Relaxed structures: amorphous SiO2/HfO2 with an oxide layer of 75% Sc and 25% Hg

Each slab has the added oxide between SiO2 below and HfO2 above. Learned potentials melted, quenched and relaxed it. DFT then relaxed only its middle, for up to 12 steps.

A slab (Hf24Hg2O107Sc6Si24), relaxed in r2SCAN:
163
Lattice="10.5 0 0 0 10.5 0 0 0 29" pbc="T T F"
O 8.537 1.519 5.4
O 7.627 9.33 5.436
O 7.318 6.586 5.502
O 9.685 7.836 5.632
O 0.241 3.421 5.742
O 8.149 4.062 5.675
O 1.026 5.926 5.906
O 5.529 4.662 6.047
Si 7.677 0.293 6.13
Si 9.214 2.897 6.059
Si 8.112 7.9 6.066
Si 7.079 5.138 6.236
O 2.837 4.144 6.294
Si 1.261 4.443 6.544
Si 0.442 7.311 6.484
O 6.146 0.677 6.564
O 1.574 8.473 6.75
Si 4.309 4.074 6.972
O 4.557 2.524 7.285
O 8.451 0.153 7.548
O 9.367 2.627 7.657
O 7.882 7.853 7.687
O 7.405 5.312 7.828
Si 5.653 1.527 7.883
O 10.353 6.924 7.935
O 3.285 7.091 8.048
Si 2.449 8.462 8.134
O 0.984 4.418 8.163
Si 8.473 1.536 8.417
O 4.376 4.827 8.407
O 7.002 2.208 8.486
O 3.362 9.729 8.482
Si 7.291 6.694 8.676
O 5.745 7.101 8.824
Si 4.351 6.326 8.983
O 5.033 0.905 9.233
Si 0.052 7.55 9.423
O 1.447 8.375 9.405
Si 0.845 4.633 9.728
O 9.198 0.934 9.761
O 9.442 8.685 9.839
Si 3.897 10.444 9.813
O 8.03 6.447 10.075
O 10.162 3.668 10.227
O 2.273 4.207 10.306
O 0.386 6.163 10.281
O 2.685 0.724 10.573
O 4.01 6.369 10.595
Si 9.413 10.095 10.671
O 4.589 9.36 10.757
O 0.372 10.039 11.393
Si 1.547 0.574 11.729
Si 10.002 3.049 11.701
Si 7.858 6.818 11.677
O 6.667 7.918 11.655
O 8.306 10.254 11.84
O 0.739 1.977 11.923
O 8.501 2.626 11.958
Si 5.386 8.8 12.036
Hg 2.747 3.489 12.078
Si 3.746 6.444 12.209
O 9.255 7.407 12.24
O 7.498 5.509 12.531
O 2.225 6.275 12.673
O 10.2 4.23 12.832
Sc 0.24 6.171 12.755
O 4.348 7.836 12.819
O 5.887 10.073 12.908
O 2.362 0.126 13.044
O 4.55 5.22 12.975
Si 7.437 0.035 13.171
Sc 8.025 3.875 13.396
O 7.42 1.446 13.94
O 3.329 3.059 14.01
Si 4.503 4.248 14.285
O 7.932 9.379 14.284
Hg 9.939 8.793 14.439
O 6.002 3.66 14.452
Si 1.942 10.453 14.625
O 0.158 6.59 14.667
O 0.822 1.139 14.847
O 1.478 8.946 14.92
O 3.082 0.564 15.631
O 8.586 3.782 15.587
O 3.873 4.887 15.625
Hf 1.966 2.507 15.729
Hf 7.026 2.4 15.786
Sc 1.675 6.087 15.791
O 0.992 4.229 15.861
O 5.716 0.836 16.101
Sc 7.096 9.887 16.075
O 8.344 0.971 16.403
Hf 9.747 4.243 17.211
O 3.27 2.527 17.314
O 0.602 2.266 17.441
O 6.004 3.05 17.425
Hf 4.19 0.519 17.452
O 0.428 6.135 17.483
O 2.962 6.276 17.481
O 5.652 9.247 17.535
O 8.275 9.165 17.498
Sc 4.384 4.425 17.638
O 3.104 9.304 17.58
O 5.572 6.135 17.699
O 0.271 9.534 17.786
Hf 9.629 0.73 17.97
O 8.482 5.68 17.955
Hf 4.264 7.718 18.118
Sc 9.576 7.654 18.143
O 8.675 2.868 18.288
O 2.884 0.766 19.13
Hf 1.838 2.549 19.134
Hf 6.917 2.406 19.156
O 3.005 4.29 19.185
Hf 1.713 5.971 19.157
Hf 6.936 6.061 19.155
Hf 7.006 9.409 19.159
Hf 1.738 9.508 19.163
O 8.142 0.602 19.326
O 5.608 0.782 19.328
O 0.451 4.241 19.485
O 8.12 7.732 19.533
O 5.99 4.248 19.645
O 2.907 7.732 19.578
O 0.413 0.837 19.663
O 0.405 7.688 19.651
O 5.619 7.772 19.665
O 1.574 2.494 21.289
O 6.822 2.499 21.268
O 1.573 5.999 21.292
O 6.82 6.003 21.271
O 1.574 9.501 21.29
O 6.819 9.51 21.267
O 4.293 2.501 21.472
O 9.547 2.496 21.476
O 4.29 6.003 21.469
O 9.547 5.999 21.479
O 4.29 9.502 21.47
O 9.546 9.498 21.474
Hf 5.407 7.754 21.75
Hf 0.165 0.747 21.771
Hf 5.41 0.752 21.751
Hf 0.162 4.247 21.774
Hf 5.408 4.252 21.752
Hf 0.163 7.75 21.773
Hf 2.829 2.498 22.871
Hf 8.07 2.497 22.857
Hf 2.829 6 22.871
Hf 8.07 6 22.858
Hf 2.829 9.5 22.872
Hf 8.07 9.501 22.856
O 1.533 0.751 23.248
O 6.777 0.756 23.228
O 1.532 4.249 23.248
O 6.777 4.254 23.225
O 1.533 7.751 23.248
O 6.777 7.759 23.221
O 3.978 0.749 23.288
O 9.22 0.746 23.29
O 9.216 4.247 23.289
O 3.976 4.251 23.286
O 3.977 7.75 23.288
O 9.217 7.75 23.291

A slab (Hf24Hg2O107Sc6Si24), relaxed in r2SCAN:
163
Lattice="10.5 0 0 0 10.5 0 0 0 29" pbc="T T F"
O 0.289 7.352 5.364
O 8.168 8.371 5.362
O 7.539 0.433 5.522
O 5.524 9.154 5.494
O 8.546 5.795 5.571
O 2.95 8.216 5.569
O 7.878 3.098 5.897
Si 9.219 7.242 5.896
Si 7.068 9.426 5.964
O 3.415 0.221 6.224
Si 4.06 9.236 6.223
O 9.895 1.526 6.291
O 10.325 4.081 6.269
Si 1.636 7.568 6.29
Si 8.265 1.59 6.399
O 1.94 2.366 6.417
Si 8.732 4.411 6.39
Si 0.412 2.685 6.833
O 2.099 6.208 7.063
Si 2.875 1.327 7.268
O 9.375 7.399 7.514
O 1.203 8.597 7.48
O 7.112 9.356 7.596
O 4.313 8.902 7.774
O 4.19 2.051 7.914
O 8.316 4.594 7.934
O 7.849 1.303 7.978
O 9.588 9.929 8.227
Si 10.303 8.498 8.277
O 1.874 0.763 8.458
O 0.317 2.795 8.462
O 5.764 4.244 8.463
O 3.12 4.274 8.488
Si 2.657 5.803 8.537
Si 8.041 10.284 8.563
Si 4.426 3.384 8.816
O 3.954 6.67 8.993
Si 7.246 4.216 9.097
Si 4.168 8.246 9.239
O 1.487 5.934 9.706
Si 2.482 0.009 9.816
O 10.461 8.039 9.82
O 2.783 8.921 9.763
O 7.582 2.906 10.05
O 7.584 0.119 10.094
Hg 1.35 3.019 10.088
O 7.199 5.504 10.061
O 3.89 0.704 10.207
O 4.732 3.104 10.344
O 5.37 8.43 10.298
Si 0.428 6.738 10.673
Si 7.391 1.548 10.93
O 9.606 5.807 11.008
O 1.552 0.271 11.107
Si 4.189 1.888 11.297
Si 8.035 6.06 11.29
O 2.688 2.95 11.547
O 7.632 7.614 11.482
O 5.892 1.542 11.73
Si 6.105 8.176 11.734
O 0.931 7.135 12.152
O 8.306 1.42 12.264
O 5.358 6.922 12.528
Si 2.245 0.248 12.617
O 7.455 5.213 12.624
O 6.129 9.448 12.684
O 3.597 1.263 12.756
O 2.967 9.328 12.893
O 4.87 4.385 13.27
O 1.72 4.953 13.323
Si 5.909 5.578 13.281
Sc 3.018 3.588 13.458
O 1.047 0.655 13.567
Hf 6.594 0.663 13.617
Si 0.992 6.336 13.602
Sc 9.694 1.169 13.971
Sc 8.66 4.25 14.347
O 10.008 6.048 14.283
O 10.2 3.049 14.458
O 8.166 10.261 14.508
O 1.93 7.224 14.615
Hf 3.368 8.541 14.626
O 7.556 2.413 14.712
O 5.095 0.613 14.831
O 6.441 5.934 14.782
O 2.59 2.784 15.272
O 4.96 7.869 15.632
O 2.684 9.914 15.812
O 10.146 0.782 15.97
Si 6.21 6.947 16.048
O 10.215 8.557 16.106
Hf 3.88 1.402 16.152
Sc 0.793 2.778 16.156
O 8.263 4.576 16.229
Sc 9.545 6.63 16.237
O 7.616 7.783 16.318
O 5.282 3.131 16.41
Hf 8.524 9.789 16.413
Hf 7.319 2.735 16.721
O 0.374 4.572 16.989
Hf 0.985 9.912 17.031
O 7.347 0.732 17.214
O 5.867 6.074 17.413
O 1.904 1.254 17.454
O 4.752 0.522 17.592
O 8.898 2.803 18.184
Hf 4.928 4.174 18.181
O 9.663 6.68 18.189
O 9.722 10.079 18.171
O 1.694 8.54 18.418
O 3.272 3.326 18.475
O 6.223 2.799 18.743
Hf 9.975 4.586 18.715
Hg 3.707 8.715 18.792
O 5.761 8.752 19.027
Hf 5.986 0.779 19.124
Hf 9.616 1.283 19.373
O 0.584 2.932 19.414
Hf 6.264 6.8 19.439
Hf 2.343 1.853 19.451
Sc 0.217 7.516 19.573
O 4.739 5.575 19.723
O 7.828 5.667 19.809
O 0.918 0.421 19.913
O 7.856 0.462 19.921
O 4.145 0.646 19.949
O 0.753 5.686 19.888
O 2.611 1.708 21.527
O 6.107 1.705 21.526
O 9.61 1.703 21.526
O 2.603 6.957 21.522
O 6.11 6.954 21.524
O 9.612 6.954 21.524
O 2.608 4.43 21.717
O 6.11 4.429 21.718
O 9.61 4.425 21.713
O 2.61 9.682 21.718
O 6.109 9.678 21.716
O 9.61 9.678 21.715
Hf 0.86 0.298 22.009
Hf 4.36 0.299 22.01
Hf 7.86 0.296 22.008
Hf 0.858 5.548 22.006
Hf 4.359 5.546 22.005
Hf 7.861 5.545 22.006
Hf 2.609 2.963 23.11
Hf 6.109 2.961 23.109
Hf 9.61 2.961 23.108
Hf 2.608 8.211 23.106
Hf 6.109 8.211 23.106
Hf 9.61 8.21 23.107
O 0.86 1.671 23.481
O 4.36 1.671 23.483
O 7.859 1.669 23.478
O 0.857 4.112 23.535
O 4.359 4.113 23.535
O 7.861 4.112 23.536
O 0.859 6.919 23.48
O 4.355 6.921 23.473
O 7.861 6.92 23.476
O 0.858 9.362 23.536
O 4.36 9.361 23.535
O 7.859 9.361 23.535

A slab (Hf24Hg2O107Sc6Si24), relaxed in r2SCAN:
163
Lattice="10.5 0 0 0 10.5 0 0 0 29" pbc="T T F"
O 8.62 4.161 5.284
O 0.747 5.16 5.442
O 5.714 4.137 5.476
O 2.702 7.331 5.569
O 5.277 7.773 5.756
O 3.892 2.138 5.904
O 7.341 6.293 5.893
Si 7.195 4.681 5.954
Si 10.064 4.243 6.104
O 3.81 9.864 6.081
O 3.202 4.806 6.192
Si 2.022 5.938 6.159
Si 4.367 3.67 6.327
Si 3.845 8.242 6.324
O 0.061 2.708 6.453
O 7.486 8.92 6.542
Si 6.628 7.547 6.61
O 9.301 0.423 6.722
Si 3.911 0.792 6.862
Si 8.727 9.537 7.373
O 7.202 4.192 7.492
O 1.394 6.51 7.541
O 9.757 8.275 7.455
Si 9.943 1.676 7.577
O 9.688 4.899 7.555
O 2.667 0.768 7.872
O 5.21 1.019 7.858
O 4.679 3.568 7.916
O 3.847 7.892 7.928
O 6.277 7.185 8.177
Si 0.535 7.675 8.262
Si 8.517 4.153 8.412
O 8.979 2.593 8.528
O 1.433 8.998 8.506
O 0.371 0.977 8.708
Si 5.148 2.332 8.845
O 8.257 10.079 8.824
Si 1.675 0.043 8.909
Si 4.896 7.31 9.034
O 6.548 2.278 9.603
O 4.196 6.02 9.7
O 0.116 7.167 9.767
O 8.303 4.735 9.912
O 4.014 2.344 10.016
O 5.288 8.344 10.191
O 2.099 0.207 10.47
Hg 9.159 10.332 10.595
Si 6.881 1.825 11.115
Si 3.554 5.837 11.184
O 1.939 5.896 11.192
Si 0.83 7.09 11.223
O 8.297 2.526 11.362
Si 8.641 4.122 11.416
O 1.68 8.431 11.506
Si 4.107 2.827 11.558
O 10.222 4.263 11.678
O 4.017 4.421 11.738
O 6.871 0.375 11.777
Si 4.968 8.335 11.761
Si 2.403 9.833 11.8
O 5.625 2.435 12.033
O 4.02 9.627 11.972
Hg 1.183 3.012 12.069
O 4.149 6.986 12.145
O 10.003 0.38 12.332
O 2.96 2.151 12.447
O 10.254 6.994 12.43
O 7.756 4.689 12.642
O 6.278 8.322 12.659
O 2.061 10.334 13.31
Sc 6.068 0.923 13.671
Si 9.818 7.379 13.945
Hf 9.178 0.32 14.103
O 7.886 1.901 14.134
O 8.216 7.25 14.085
Si 6.943 8.25 14.127
Sc 7.194 3.777 14.305
O 10.217 8.923 14.379
O 7.426 9.792 14.399
O 5.488 2.739 14.477
Si 3.063 9.95 14.538
O 4.524 0.046 14.627
O 2.993 8.27 14.659
O 0.14 6.635 15.132
O 5.907 7.723 15.217
O 3.751 5.271 15.518
O 9.875 0.8 15.872
Hf 4.174 7.081 15.91
Hf 1.168 8.252 15.868
O 2.205 10.174 15.93
Hf 4.495 3.45 16.002
O 6.438 4.704 16.005
O 2.867 2.413 16.184
O 2.375 7.167 17
Hf 3.087 0.916 17.422
O 5.087 1.837 17.44
O 0.427 8.94 17.596
Hf 9.979 0.308 17.735
O 8.209 4.194 17.889
O 4.586 4.334 17.935
Hf 6.499 5.375 17.877
O 4.921 6.92 17.895
O 4.483 9.76 17.89
O 8.066 9.84 17.948
O 1.199 1.234 18.115
O 1.099 4.545 18.062
Sc 6.247 0.238 18.242
Sc 2.849 5.49 18.308
O 7.796 6.828 18.287
Sc 9.806 5.386 18.375
O 9.361 1.704 18.981
O 3.171 1.783 19.309
Sc 1.28 2.929 19.385
Hf 4.723 2.942 19.433
Hf 4.373 8.376 19.37
Hf 8.305 8.409 19.383
Hf 8.104 3.015 19.519
O 10.068 7.048 19.451
Hf 1.135 8.302 19.485
O 6.457 1.736 19.59
O 2.766 7.042 19.581
O 6.383 4.434 19.822
O 6.328 9.203 19.809
O 2.948 4.236 19.936
O 2.785 9.545 19.894
O 9.955 9.598 19.904
O 9.821 4.202 19.967
O 1.125 3.117 21.553
O 4.624 3.122 21.551
O 8.132 3.117 21.553
O 1.129 8.366 21.561
O 4.628 8.371 21.558
O 8.136 8.366 21.562
O 4.628 5.649 21.746
O 1.124 0.394 21.756
O 4.626 0.396 21.75
O 8.129 0.392 21.755
O 1.127 5.645 21.754
O 8.129 5.645 21.75
Hf 2.878 4.534 22.034
Hf 6.377 4.535 22.034
Hf 9.878 4.532 22.039
Hf 2.875 9.782 22.043
Hf 6.376 9.783 22.043
Hf 9.878 9.78 22.047
Hf 1.125 1.871 23.141
Hf 4.625 1.872 23.135
Hf 8.126 1.869 23.139
Hf 1.128 7.117 23.145
Hf 4.63 7.118 23.14
Hf 8.131 7.116 23.144
O 2.875 3.167 23.509
O 6.374 3.166 23.505
O 9.876 3.165 23.514
O 2.877 8.414 23.517
O 6.379 8.414 23.514
O 9.881 8.412 23.523
O 2.876 0.726 23.565
O 6.374 0.726 23.563
O 9.874 0.724 23.569
O 2.881 5.972 23.562
O 6.378 5.972 23.561
O 9.877 5.97 23.567

A slab (Hf24Hg2O107Sc6Si24), relaxed in r2SCAN:
163
Lattice="10.5 0 0 0 10.5 0 0 0 29" pbc="T T F"
O 6.755 5.609 5.495
O 3.919 6.022 5.486
O 9.316 6.219 5.503
O 10.026 8.776 5.502
O 8.464 3.611 5.67
O 1.366 6.71 5.668
O 8.96 0.891 5.884
Si 8.218 5.173 6.069
Si 10.4 7.28 6.07
O 2.693 2.35 6.182
O 5.055 3.831 6.237
Si 5.292 5.45 6.169
O 0.951 0.298 6.35
Si 9.948 10.167 6.352
Si 2.692 6.386 6.52
Si 8.991 2.382 6.589
O 4.995 1.237 6.877
Si 1.38 1.749 6.948
Si 4.161 2.634 6.854
O 0.071 2.704 6.861
O 3.12 7.67 7.414
O 5.401 6.365 7.536
O 5.299 9.043 7.488
O 2.547 5.173 7.613
O 8.339 5.241 7.688
O 10.437 7.407 7.701
O 8.08 2.36 7.943
O 9.418 9.768 7.85
Si 5.199 0.071 8.003
Si 4.609 7.704 8.071
O 3.86 3.095 8.376
O 1.715 1.569 8.511
O 6.625 0.3 8.711
Si 9.597 8.398 8.7
Si 3.162 4.442 8.941
O 3.906 0.121 8.981
O 8.208 7.57 8.97
Si 8.342 5.941 9.129
Si 7.221 1.74 9.174
Si 2.704 0.941 9.655
O 5.966 2.646 9.652
O 1.71 4.25 9.658
O 4.588 7.749 9.675
O 9.826 5.504 9.866
O 10.376 8.757 10.034
O 4.199 4.605 10.166
O 7.234 5.488 10.194
O 8.071 1.648 10.516
O 1.91 10.36 10.516
O 3.398 2.051 10.622
Si 4.711 3.042 10.588
Si 0.415 4.5 10.572
O 10.185 3.12 10.918
Si 0.517 9.81 11.11
Si 4.398 7.593 11.299
O 10.144 0.581 11.484
Si 9.296 1.921 11.531
O 2.884 7.094 11.584
Si 6.923 6.04 11.718
O 5.326 6.337 11.765
O 1.011 5.084 11.978
O 5.089 3.216 12.143
O 4.893 8.944 12.086
O 7.726 7.302 12.289
O 0.67 8.958 12.422
Sc 1.145 7.108 12.491
Hg 3.324 4.689 12.625
O 7.27 4.907 12.836
O 8.682 2.191 12.983
Sc 6.867 3.024 13.158
Si 4.786 9.124 13.744
O 3.32 9.946 13.881
Sc 7.796 6.815 14.241
O 1.897 7.668 14.179
O 9.751 6.199 14.266
O 4.657 7.599 14.255
Si 2.159 9.21 14.721
O 5.951 9.776 14.661
O 4.193 4.832 14.839
O 6.295 3.032 15.013
Hg 10.363 4.303 14.955
O 0.695 9.742 15.155
O 8.392 8.487 15.284
O 0.488 2.455 15.452
Hf 3.355 6.672 15.48
Sc 9.976 0.85 15.581
Si 5.613 4.385 15.592
O 6.629 5.661 15.554
Sc 10.275 7.496 15.776
O 1.531 5.924 15.897
O 2.846 8.759 16.135
O 8.153 0.871 16.439
Hf 6.984 9.504 16.456
O 9.019 6.743 17.089
O 5.487 3.971 17.189
O 5.791 0.518 17.401
O 3.724 6.7 17.356
O 6.201 7.878 17.396
O 0.316 0.598 17.452
O 2.893 0.716 17.476
O 2.885 3.992 17.482
O 8.065 4.03 17.475
Hf 6.962 2.288 17.576
O 0.79 7.689 17.611
O 0.395 4.075 17.674
Sc 7.187 5.897 17.68
Hf 1.787 9.515 17.774
Hf 1.732 2.374 17.907
Hf 1.782 5.675 17.97
O 8.576 9.29 18.375
Hf 4.446 0.527 18.948
Hf 9.62 7.513 18.937
Hf 9.543 0.431 19.046
O 8.406 2.09 18.989
Hf 4.295 4.096 19
Hf 9.434 4.081 19.012
Hf 4.73 7.595 18.959
O 3.286 9.145 18.956
O 3.224 2.319 19.323
O 5.769 2.333 19.308
O 5.751 5.788 19.302
O 8.405 5.884 19.328
O 0.448 2.234 19.477
O 3.133 5.681 19.477
O 0.399 5.85 19.469
O 0.475 9.378 19.474
O 5.681 9.354 19.537
O 4.574 0.544 21.106
O 9.825 0.549 21.104
O 4.578 4.044 21.107
O 9.828 4.05 21.105
O 4.58 7.55 21.109
O 9.832 7.542 21.107
O 1.849 0.543 21.3
O 7.099 0.545 21.303
O 1.853 4.044 21.302
O 7.103 4.045 21.3
O 1.858 7.543 21.3
O 7.105 7.543 21.302
Hf 0.736 2.294 21.587
Hf 5.985 2.295 21.59
Hf 0.738 5.795 21.59
Hf 5.989 5.794 21.591
Hf 0.738 9.292 21.587
Hf 5.986 9.293 21.591
Hf 3.321 0.542 22.689
Hf 8.57 0.544 22.688
Hf 3.321 4.042 22.69
Hf 8.572 4.045 22.69
Hf 3.324 7.543 22.692
Hf 8.575 7.543 22.69
O 2.172 2.292 23.116
O 4.612 2.293 23.059
O 7.422 2.296 23.117
O 9.863 2.297 23.056
O 2.174 5.794 23.12
O 4.615 5.792 23.06
O 7.425 5.794 23.119
O 9.866 5.794 23.062
O 2.173 9.292 23.116
O 4.615 9.295 23.064
O 7.424 9.293 23.117
O 9.864 9.296 23.055

A slab (Hf24Hg2O107Sc6Si24), relaxed in r2SCAN:
163
Lattice="10.5 0 0 0 10.5 0 0 0 29" pbc="T T F"
O 10.09 9.16 5.297
O 9.346 1.275 5.381
O 10.116 6.56 5.366
O 9.196 4.045 5.512
O 2.081 8.043 5.606
Si 0.441 7.893 5.878
O 7.469 5.895 6.047
Si 9.2 10.285 6.072
Si 9.087 5.543 6.157
O 4.703 9.292 6.196
O 7.614 9.796 6.169
Si 9.341 2.633 6.301
O 5.853 1.203 6.363
O 4.55 5.86 6.353
Si 3.198 8.731 6.678
Si 6.062 10.117 6.708
O 5.995 3.833 6.824
Si 6.083 5.442 6.82
O 0.166 2.857 7.204
Si 6.465 2.39 7.306
O 8.076 2.392 7.281
O 2.293 9.936 7.272
O 0.282 7.858 7.519
O 10.027 10.475 7.478
O 1.754 5.787 7.621
Si 3.392 6.002 7.554
O 9.614 5.577 7.734
O 3.493 7.612 7.831
Si 1.002 10.329 8.172
O 6.267 6.156 8.263
Si 0.398 6.431 8.33
O 6.15 9.936 8.325
O 3.85 4.76 8.524
Si 0.568 2.601 8.746
O 1.461 1.271 8.753
O 6.029 2.026 8.824
O 1.514 3.723 9.445
Si 6.253 0.563 9.465
O 0.756 9.512 9.605
O 9.849 2.239 9.731
O 7.845 0.414 9.844
Si 6.774 6.186 9.85
O 0.334 6.8 9.823
Si 2.941 4.392 9.859
O 8.363 5.859 10.144
O 5.948 4.935 10.471
Si 8.738 1.535 10.646
O 2.588 5.792 10.62
O 6.514 7.578 10.7
O 2.986 10.175 10.684
O 5.504 0.217 10.832
O 3.839 3.58 10.945
O 7.903 2.823 11.111
Si 1.263 6.552 11.124
Si 1.541 9.535 11.059
Sc 8.002 9.065 11.406
Si 9.104 6.06 11.615
O 1.673 8.006 11.648
Si 5.043 4.408 11.699
Si 4.144 10.477 11.761
O 9.078 0.607 11.912
O 0.179 5.6 11.909
O 9.174 7.641 11.911
O 0.954 10.398 12.265
Si 7.667 3.55 12.512
O 3.918 1.327 12.607
O 8.192 5.096 12.581
O 4.623 5.646 12.642
O 6.049 3.537 12.681
Sc 5.423 7.619 12.723
O 4.28 9.177 12.707
O 7.014 8.778 13.001
Sc 10.467 1.158 13.343
O 8.403 2.743 13.68
Si 3.372 1.893 14.013
O 1.753 1.762 14.097
O 3.779 3.412 14.236
Hg 7.959 9.884 14.598
Sc 4.724 5.043 14.691
O 5.31 7.112 14.682
O 4.02 0.955 15.181
O 9.861 0.364 15.256
O 6.691 1.326 15.338
Hg 1.135 9.965 15.504
Hf 7.846 3.049 15.712
O 6.341 4.369 15.889
Si 5.384 0.604 15.976
O 3.348 5.844 15.969
O 2.781 9.057 16.13
O 5.806 9.504 16.067
O 9.606 3.828 16.186
Hf 4.27 7.656 16.232
O 5.149 0.884 17.584
O 7.497 2.887 17.673
Sc 2.783 4.813 17.826
O 0.973 5.837 17.786
O 4.968 6.261 17.751
O 8.106 8.347 17.828
O 0.845 0.47 17.874
O 8.083 0.358 17.969
Hf 9.993 4.456 17.999
O 8.104 5.479 18.007
O 0.878 8.484 17.952
O 4.487 8.738 18.069
O 4.351 3.509 18.222
Hf 6.229 4.496 18.202
Sc 2.538 9.621 18.224
Hf 6.454 9.575 18.202
O 1.461 3.346 18.27
Hf 9.724 9.584 18.381
O 9.68 2.93 19.294
Hf 0.939 1.786 19.352
Hf 7.986 1.815 19.384
Hf 4.719 1.872 19.369
Hf 8.077 6.967 19.424
Hf 1.007 7.074 19.42
Hf 4.544 7.229 19.515
O 2.866 0.834 19.651
O 2.882 5.732 19.701
O 6.376 8.225 19.689
O 2.704 8.286 19.73
O 6.25 0.442 19.828
O 6.337 3.039 19.769
O 9.727 8.229 19.831
O 9.777 0.469 19.91
O 6.272 5.701 19.859
O 9.859 5.711 19.86
O 1.055 1.617 21.526
O 4.566 1.612 21.531
O 8.066 1.616 21.528
O 1.05 6.865 21.523
O 4.566 6.861 21.525
O 8.054 6.867 21.526
O 1.055 4.341 21.717
O 4.558 4.335 21.715
O 8.056 4.34 21.719
O 1.061 9.591 21.713
O 4.563 9.588 21.718
O 8.062 9.59 21.723
Hf 2.812 0.207 22.01
Hf 6.314 0.207 22.012
Hf 9.811 0.211 22.01
Hf 2.807 5.455 22.004
Hf 6.307 5.458 22.009
Hf 9.805 5.459 22.007
Hf 1.056 2.874 23.108
Hf 4.559 2.874 23.11
Hf 8.058 2.874 23.11
Hf 1.058 8.125 23.103
Hf 4.561 8.121 23.107
Hf 8.06 8.121 23.111
O 2.809 1.582 23.477
O 6.315 1.583 23.481
O 9.811 1.583 23.484
O 2.808 4.023 23.535
O 6.304 4.025 23.538
O 9.806 4.026 23.537
O 2.808 6.832 23.469
O 6.309 6.832 23.483
O 9.805 6.833 23.479
O 2.809 9.272 23.535
O 6.309 9.273 23.54
O 9.814 9.274 23.537

A slab (Hf24Hg2O107Sc6Si24), relaxed in r2SCAN:
163
Lattice="10.5 0 0 0 10.5 0 0 0 29" pbc="T T F"
O 8.869 8.301 5.344
O 10.175 5.834 5.465
O 0.759 0.532 5.601
O 0.396 3.266 5.647
O 6.502 7.397 5.591
O 6.655 10.052 5.594
O 6.299 2.237 5.731
O 8.28 4 5.746
O 0.887 8.255 5.906
Si 10.03 7.358 6.032
Si 7.415 8.677 5.988
Si 9.808 4.388 6.14
O 5.803 4.938 6.143
Si 6.811 3.659 6.337
Si 0.844 1.93 6.452
Si 6.358 0.833 6.575
Si 0.954 9.727 6.587
Si 6.037 6.415 6.786
O 2.39 1.992 7.015
O 4.859 0.7 7.291
O 2.43 9.941 7.255
O 4.779 7.23 7.428
O 7.738 0.859 7.474
O 9.678 7.114 7.595
O 7.6 8.695 7.631
O 10.159 9.803 7.609
Si 3.263 0.778 7.726
O 10.222 1.77 7.652
O 9.866 4.404 7.755
O 6.827 3.411 7.934
O 7.197 6.24 7.945
Si 9.21 0.554 8.121
Si 8.287 7.394 8.363
O 2.878 5.903 8.496
O 4.265 3.652 8.753
Si 3.914 7.117 8.771
Si 5.84 3.279 9.222
O 3.112 8.414 9.239
O 3.283 0.618 9.336
Si 10.358 4.511 9.309
Si 2.998 4.531 9.38
O 1.449 4.03 9.452
O 9.24 0.551 9.719
O 6.19 1.835 9.89
O 8.167 7.499 9.948
O 5.012 6.774 9.958
O 10.118 5.952 10.077
Si 3.647 9.702 10.109
O 9.473 3.464 10.197
O 5.233 9.466 10.292
O 6.141 4.392 10.386
O 3.572 4.881 10.899
O 9.972 8.766 10.903
Si 5.104 5.489 10.989
Si 9.499 7.178 11.081
Si 9.206 10.18 11.056
Si 6.605 1.216 11.363
Sc 6.269 8.264 11.414
O 7.555 10.214 11.387
O 2.884 9.711 11.522
Si 9.018 3.268 11.738
O 7.854 2.183 11.878
O 5.301 1.116 12.249
O 5.744 6.263 12.24
O 10.041 0.288 12.306
O 0.248 6.788 12.315
O 8.262 7.279 12.258
O 8.854 4.679 12.502
O 10.432 2.814 12.577
Sc 3.621 0.193 13.032
Sc 0.498 4.922 13.18
O 5.536 9.067 13.157
Si 0.304 1.345 13.283
Hg 1.584 8.019 13.265
O 1.884 1.238 13.493
Sc 7.296 5.602 13.51
O 6.326 3.911 13.66
Hg 8.737 8.666 13.836
O 2.255 5.22 13.902
O 2.834 9.098 14.38
Si 5.837 9.726 14.591
O 10.072 1.188 14.725
O 7.427 10.173 14.666
O 4.771 0.483 14.873
O 7.546 7.09 14.919
O 0.073 4.914 15.124
Si 6.521 3.463 15.187
O 7.128 2.028 15.594
O 7.654 4.57 15.649
O 5.424 8.728 15.827
O 5.061 3.521 15.907
Hf 2.06 5.054 15.852
Hf 8.499 0.734 16.189
O 2.413 3.004 16.156
Hf 4.11 1.845 16.257
Sc 3.364 8.662 16.314
Sc 0.926 1.575 16.374
O 2.731 6.821 16.46
Hf 9.342 4.662 16.74
O 9.627 2.61 16.838
Hf 6.974 7.562 16.752
O 2.556 0.177 16.971
O 10.338 10.475 17.039
O 7.856 9.406 17.123
O 5.568 6.394 17.476
O 8.618 6.437 17.463
O 0.788 5.213 17.568
O 4.939 1.387 17.908
O 8.064 1.133 18.208
O 0.88 1.89 18.489
O 4.406 8.699 18.504
O 1.155 8.311 18.598
O 8.71 4.098 18.707
Hf 1.173 10.306 18.674
Hf 9.49 2.263 18.932
Hf 1.283 6.452 19.098
O 7.219 7.877 19.093
Hf 8.095 9.757 19.103
Hf 4.618 0.032 19.227
Hf 4.914 6.82 19.262
Hf 8.17 6.034 19.406
O 3.133 5.923 19.65
O 9.884 0.069 19.793
O 2.79 0.153 19.881
O 6.337 5.483 19.928
O 6.477 10.457 19.923
O 10.082 5.887 19.953
O 1.226 1.622 21.517
O 4.729 1.617 21.516
O 8.234 1.621 21.521
O 1.23 6.872 21.529
O 4.732 6.867 21.526
O 8.237 6.87 21.525
O 1.233 4.345 21.725
O 4.729 4.341 21.715
O 8.234 4.344 21.72
O 1.234 9.592 21.717
O 4.735 9.59 21.711
O 8.238 9.592 21.715
Hf 2.984 0.207 21.997
Hf 6.486 0.208 22
Hf 9.985 0.211 22.003
Hf 2.982 5.459 22.012
Hf 6.482 5.458 22.006
Hf 9.984 5.461 22.013
Hf 1.231 2.869 23.107
Hf 4.73 2.87 23.102
Hf 8.232 2.872 23.107
Hf 1.234 8.126 23.112
Hf 4.735 8.124 23.107
Hf 8.236 8.124 23.107
O 2.98 1.576 23.468
O 6.481 1.577 23.473
O 9.982 1.579 23.477
O 2.983 4.018 23.54
O 6.478 4.018 23.53
O 9.981 4.021 23.539
O 2.984 6.831 23.483
O 6.487 6.828 23.477
O 9.983 6.831 23.487
O 2.987 9.273 23.53
O 6.485 9.27 23.528
O 9.985 9.275 23.535
